Relaxed structures: Im-3 IrSb3(110) on P-43m Cu3TaS4(110)

2 cells of IrSb3(110) on 3 of Cu3TaS4(110), with [001] along [1-11]; the film is strained by +1.6% and +1.6% in the plane and −1.0% along its normal. The learned potential PET-MAD placed the film on the substrate, for up to three pairs of terminations. DFT then relaxed up to 6 Å on each side of the interface, with the rest of the substrate held and the rest of the film rigid, and the same atoms of each slab alone.

The interface (45 Cu, 32 Ir, 60 S, 96 Sb and 15 Ta atoms), relaxed in r2SCAN+rVV10:
248
Lattice="5.4481 7.7047 0 -10.8961 7.7047 0 0 0 60.48" pbc="T T F"
S -1.277 4.212 7.665
S -6.725 11.917 7.665
S -1.277 11.917 7.665
Cu -7.926 6 8.116
Cu -2.478 6 8.116
Cu 2.97 6 8.116
S 1.366 2.035 9.524
Ta -2.707 3.852 9.48
S -4.082 9.74 9.524
S 1.366 9.74 9.524
Ta -8.155 11.557 9.48
Ta -2.707 11.557 9.48
Cu -5.432 3.923 9.578
Cu 0.016 3.923 9.578
Cu -5.432 11.628 9.578
S -4.046 5.798 9.665
S 1.402 5.798 9.665
S -4.046 13.502 9.665
S -1.412 3.804 11.396
Cu -8.243 9.622 11.441
Cu -2.795 9.622 11.441
Cu 2.653 9.622 11.441
S -6.86 11.508 11.396
S -1.412 11.508 11.396
Cu -2.67 5.724 11.517
Cu 2.778 5.724 11.517
S -6.843 7.703 11.515
S -1.394 7.703 11.515
S 4.054 7.703 11.515
Cu -2.67 13.429 11.517
Cu 0 0 13.395
S -4.057 5.819 13.395
S 1.391 5.819 13.395
Ta -8.172 7.705 13.395
Cu -5.448 7.705 13.395
Ta -2.724 7.705 13.395
Cu 0 7.705 13.395
Ta 2.724 7.705 13.395
S -9.505 9.59 13.395
S -4.057 9.59 13.395
S 1.391 9.59 13.395
S -4.057 13.524 13.395
Cu -2.724 1.926 15.321
Cu -8.172 5.778 15.321
Cu -2.724 5.779 15.321
Cu 2.724 5.779 15.321
S -6.839 7.705 15.28
S -1.391 7.705 15.28
S 4.057 7.705 15.28
Cu -8.172 9.631 15.321
Cu -2.724 9.631 15.321
S -1.391 3.852 15.362
S -6.839 11.557 15.362
S -1.391 11.557 15.362
S 1.391 1.967 17.247
Cu -5.448 3.852 17.247
Ta -2.724 3.852 17.247
Cu 0 3.852 17.247
Ta 2.724 3.852 17.247
S -4.057 5.738 17.247
S 1.391 5.738 17.247
S -4.057 9.672 17.247
S 1.391 9.672 17.247
Cu -5.448 11.557 17.247
Ta -2.724 11.557 17.247
S -4.057 13.443 17.247
S -1.391 3.852 19.133
S -6.839 11.557 19.133
S -1.391 11.557 19.133
Cu -2.724 1.926 19.173
Cu -8.172 5.778 19.173
Cu -2.724 5.779 19.173
Cu 2.724 5.779 19.173
S -6.839 7.705 19.214
S -1.391 7.705 19.214
S 4.057 7.705 19.214
Cu -8.172 9.631 19.173
Cu -2.724 9.631 19.173
Cu 0 0 21.099
S -4.057 5.819 21.099
S 1.391 5.819 21.099
Ta -8.172 7.705 21.099
Cu -5.448 7.705 21.099
Ta -2.724 7.705 21.099
Cu 0 7.705 21.099
Ta 2.724 7.705 21.099
S -9.505 9.59 21.099
S -4.057 9.59 21.099
S 1.391 9.59 21.099
S -4.057 13.524 21.099
S -1.464 11.528 22.904
Cu -2.719 1.995 22.994
Cu -8.139 5.77 22.973
S -6.824 7.707 22.978
S -1.382 7.689 22.979
S 4.049 7.719 22.988
Cu -8.157 9.629 23.046
Cu -2.734 9.591 23.005
S -1.428 3.893 23.134
Cu -2.731 5.766 23.051
Cu 2.676 5.792 23.101
S -6.932 11.561 23.088
Cu -5.419 3.852 24.582
Cu 0.084 3.917 24.812
S 1.328 9.699 24.782
Cu -5.383 11.585 24.761
S -4.124 5.721 24.886
S -3.957 9.604 24.939
Ta -2.704 11.531 24.878
S -3.974 13.473 24.872
S 1.377 2.001 24.961
Ta -2.769 3.804 25.071
S 1.46 5.789 25.098
Ta -8.12 11.576 25.089
Cu -7.86 6.097 26.526
S -1.246 11.75 26.612
S -1.189 3.291 26.743
S -6.531 12.04 26.69
Cu 2.855 6.001 27.009
Cu -4.405 5.499 27.197
Ir 0.685 1.865 27.284
Ir -2.376 9.75 27.359
Sb -7.954 8.271 27.902
Sb 0.06 8.678 27.988
Sb -5.266 10.215 28.027
Sb -3.469 3.4 28.191
Sb 4.632 7.664 28.208
Sb -3.493 7.574 28.321
Sb 1.875 5.467 29.332
Sb -6.163 5.463 29.441
Sb 0.325 3.053 29.531
Sb -2.377 10.841 29.651
Sb -4.593 13.933 30.24
Sb -1.817 6.28 30.333
Ir -2.13 3.609 30.428
Ir -7.644 7.414 30.441
Ir 0.539 7.489 30.383
Sb 2.928 8.685 30.438
Ir -4.855 11.264 30.434
Sb -5.308 8.635 30.614
Sb -7.24 11.871 31.404
Sb -4.495 4.149 31.499
Sb -8.867 9.472 31.491
Sb -0.663 9.484 31.539
Sb 4.609 7.473 32.439
Sb -3.52 7.454 32.497
Sb -0.805 3.708 32.702
Sb -7.27 6.122 32.692
Sb 0.925 6.166 32.658
Sb -3.558 11.401 32.723
Ir 0.568 1.67 33.687
Ir -4.882 5.521 33.687
Ir 3.29 5.521 33.687
Ir -2.157 9.375 33.687
Sb -2.509 4.885 34.675
Sb -8.94 7.347 34.676
Sb -0.768 7.347 34.676
Sb -5.233 12.59 34.675
Sb 1.982 3.558 34.888
Sb -0.742 11.263 34.888
Sb -0.852 1.546 35.902
Sb -5.238 6.901 35.899
Sb 2.934 6.901 35.899
Sb -3.576 9.25 35.902
Ir -2.16 3.598 36.942
Ir -7.608 7.45 36.942
Ir 0.564 7.45 36.942
Sb -7.256 10.091 36.908
Sb 0.916 10.091 36.908
Ir -4.884 11.303 36.942
Sb 0.216 4.807 36.98
Sb -2.508 12.511 36.98
Sb -3.472 5.652 37.974
Sb -9.979 8.004 37.975
Sb -1.807 8.004 37.975
Sb -6.196 13.357 37.974
Sb 1.873 3.635 38.995
Sb -0.851 11.339 38.995
Sb -1.808 2.308 39.206
Sb -6.271 7.549 39.205
Sb 1.901 7.549 39.205
Sb -4.532 10.013 39.206
Ir 0.566 1.669 40.193
Ir -4.881 5.523 40.193
Ir 3.292 5.523 40.193
Ir -2.158 9.373 40.193
Sb -3.492 3.495 41.182
Sb -7.957 8.737 41.181
Sb 0.215 8.737 41.181
Sb -6.216 11.2 41.182
Sb -3.466 7.41 41.395
Sb 4.706 7.41 41.395
Sb 0.21 3.049 42.405
Sb -6.3 5.398 42.408
Sb 1.872 5.398 42.408
Sb -2.514 10.753 42.405
Ir -2.16 3.597 43.448
Sb -1.808 6.239 43.414
Ir -7.608 7.451 43.448
Ir 0.564 7.451 43.448
Ir -4.884 11.302 43.448
Sb -4.532 13.943 43.414
Sb -5.232 8.659 43.486
Sb 2.94 8.659 43.486
Sb -4.531 4.151 44.481
Sb -8.92 9.504 44.48
Sb -0.748 9.504 44.48
Sb -7.255 11.856 44.481
Sb -3.575 7.487 45.501
Sb 4.597 7.487 45.501
Sb -0.823 3.697 45.712
Sb -7.256 6.161 45.712
Sb 0.916 6.161 45.712
Sb -3.547 11.401 45.712
Ir 0.568 1.67 46.7
Ir -4.882 5.521 46.699
Ir 3.29 5.521 46.699
Ir -2.157 9.375 46.7
Sb -2.509 4.885 47.687
Sb -8.94 7.347 47.689
Sb -0.768 7.347 47.689
Sb -5.233 12.59 47.687
Sb 1.976 3.561 47.923
Sb -0.748 11.265 47.923
Sb -0.905 1.547 48.845
Sb -3.629 9.251 48.845
Sb -5.296 6.905 48.904
Sb 2.876 6.905 48.904
Sb -7.22 10.095 49.931
Sb 0.952 10.095 49.931
Ir -2.116 3.558 49.976
Ir -7.628 7.465 49.987
Ir 0.544 7.465 49.987
Ir -4.84 11.263 49.976
Sb 0.265 4.784 50.058
Sb -2.459 12.488 50.058
Sb -3.428 5.663 50.873
Sb -10.123 8.119 50.926
Sb -1.951 8.119 50.926
Sb -6.152 13.368 50.873
Sb 1.997 3.572 52.067
Sb -0.727 11.276 52.067
Sb -1.564 2.118 52.19
Sb -6.235 7.669 52.235
Sb 1.937 7.669 52.235
Sb -4.288 9.822 52.19
Ir -4.923 5.618 52.855
Ir 3.249 5.618 52.855

The strained slab of Im-3 IrSb3(110) alone (32 Ir and 96 Sb atoms), relaxed in r2SCAN+rVV10:
128
Lattice="5.4481 7.7047 0 -10.8961 7.7047 0 0 0 38.4" pbc="T T F"
Ir 0.82 1.636 6.499
Ir -2.528 9.533 6.578
Sb -5.034 10.559 6.861
Sb -7.783 8.531 7.009
Sb -3.807 3.58 7.223
Sb -0.067 8.857 7.17
Sb 4.684 7.538 7.262
Sb -3.703 7.462 7.386
Sb 1.99 5.435 8.268
Sb 0.243 3.119 8.418
Sb -6.11 5.332 8.434
Sb -2.399 10.825 8.701
Sb -1.851 6.237 9.305
Sb -4.567 13.946 9.303
Ir -2.224 3.585 9.37
Ir -7.601 7.42 9.379
Ir 0.551 7.403 9.361
Sb 2.921 8.649 9.385
Ir -4.843 11.307 9.444
Sb -5.289 8.678 9.532
Sb -8.928 9.47 10.434
Sb -7.261 11.857 10.389
Sb -4.507 4.087 10.531
Sb -0.659 9.406 10.549
Sb 4.586 7.465 11.441
Sb -3.556 7.445 11.467
Sb 0.905 6.104 11.634
Sb -0.838 3.665 11.659
Sb -7.266 6.129 11.674
Sb -3.554 11.388 11.727
Ir 0.558 1.647 12.679
Ir -4.891 5.498 12.679
Ir 3.281 5.498 12.679
Ir -2.166 9.352 12.679
Sb -2.518 4.862 13.667
Sb -8.949 7.324 13.669
Sb -0.777 7.324 13.669
Sb -5.242 12.567 13.667
Sb 1.973 3.535 13.881
Sb -0.751 11.24 13.881
Sb -0.861 1.522 14.894
Sb -5.247 6.878 14.892
Sb 2.925 6.878 14.892
Sb -3.585 9.227 14.894
Ir -2.169 3.575 15.934
Ir -7.617 7.427 15.934
Ir 0.555 7.427 15.934
Sb -7.265 10.068 15.9
Sb 0.907 10.068 15.9
Ir -4.893 11.28 15.934
Sb 0.207 4.784 15.972
Sb -2.517 12.488 15.972
Sb -3.481 5.629 16.967
Sb -9.988 7.981 16.967
Sb -1.816 7.981 16.967
Sb -6.205 13.334 16.967
Sb 1.864 3.611 17.987
Sb -0.86 11.316 17.987
Sb -1.817 2.285 18.199
Sb -6.28 7.526 18.198
Sb 1.892 7.526 18.198
Sb -4.542 9.99 18.199
Ir 0.557 1.646 19.186
Ir -4.89 5.5 19.186
Ir 3.282 5.5 19.186
Ir -2.167 9.35 19.186
Sb -3.501 3.472 20.175
Sb -7.966 8.714 20.174
Sb 0.206 8.714 20.174
Sb -6.225 11.177 20.175
Sb -3.475 7.387 20.387
Sb 4.697 7.387 20.387
Sb 0.201 3.026 21.398
Sb -6.309 5.375 21.401
Sb 1.863 5.375 21.401
Sb -2.523 10.73 21.398
Ir -2.169 3.574 22.441
Sb -1.817 6.215 22.407
Ir -7.617 7.428 22.441
Ir 0.555 7.428 22.441
Ir -4.893 11.279 22.441
Sb -4.541 13.92 22.407
Sb -5.242 8.636 22.479
Sb 2.931 8.636 22.479
Sb -4.54 4.128 23.474
Sb -8.929 9.481 23.473
Sb -0.757 9.481 23.473
Sb -7.264 11.833 23.474
Sb -3.584 7.464 24.494
Sb 4.588 7.464 24.494
Sb -0.832 3.674 24.704
Sb -7.266 6.138 24.705
Sb 0.907 6.138 24.705
Sb -3.556 11.378 24.704
Ir 0.558 1.647 25.692
Ir -4.891 5.498 25.692
Ir 3.281 5.498 25.692
Ir -2.166 9.352 25.692
Sb -2.518 4.862 26.68
Sb -8.949 7.324 26.681
Sb -0.777 7.324 26.681
Sb -5.242 12.567 26.68
Sb 1.967 3.538 26.916
Sb -0.757 11.242 26.916
Sb -0.914 1.524 27.838
Sb -3.638 9.228 27.838
Sb -5.305 6.882 27.897
Sb 2.867 6.882 27.897
Sb -7.229 10.072 28.924
Sb 0.943 10.072 28.924
Ir -2.125 3.535 28.969
Ir -7.637 7.442 28.98
Ir 0.535 7.442 28.98
Ir -4.849 11.24 28.969
Sb 0.256 4.761 29.05
Sb -2.468 12.465 29.05
Sb -3.437 5.64 29.865
Sb -10.132 8.096 29.918
Sb -1.96 8.096 29.918
Sb -6.162 13.345 29.865
Sb 1.988 3.549 31.059
Sb -0.736 11.253 31.059
Sb -1.573 2.095 31.183
Sb -6.244 7.646 31.227
Sb 1.928 7.646 31.227
Sb -4.297 9.8 31.183
Ir -4.932 5.595 31.848
Ir 3.24 5.595 31.848
